Relaxed crystal structures

Mg2Nb5O9 (P4/mmm), relaxed in r2SCAN:
{"group": "P4/mmm", "cell": {"a": 4.117, "c": 11.815}, "sites": [["Mg", "2g", 0, 0, 0.2115], ["Nb", "1c", 0.5, 0.5, 0], ["Nb", "2e", 0, 0.5, 0.5], ["Nb", "2h", 0.5, 0.5, 0.3327], ["O", "1b", 0, 0, 0.5], ["O", "2f", 0, 0.5, 0], ["O", "2h", 0.5, 0.5, 0.1629], ["O", "4i", 0, 0.5, 0.3131]]}

Ca2Nb5O9 (P4/mmm), relaxed in r2SCAN:
{"group": "P4/mmm", "cell": {"a": 4.132, "c": 11.907}, "sites": [["Ca", "2g", 0, 0, 0.1747], ["Nb", "1c", 0.5, 0.5, 0], ["Nb", "2e", 0, 0.5, 0.5], ["Nb", "2h", 0.5, 0.5, 0.3343], ["O", "1b", 0, 0, 0.5], ["O", "2f", 0, 0.5, 0], ["O", "2h", 0.5, 0.5, 0.1615], ["O", "4i", 0, 0.5, 0.3189]]}
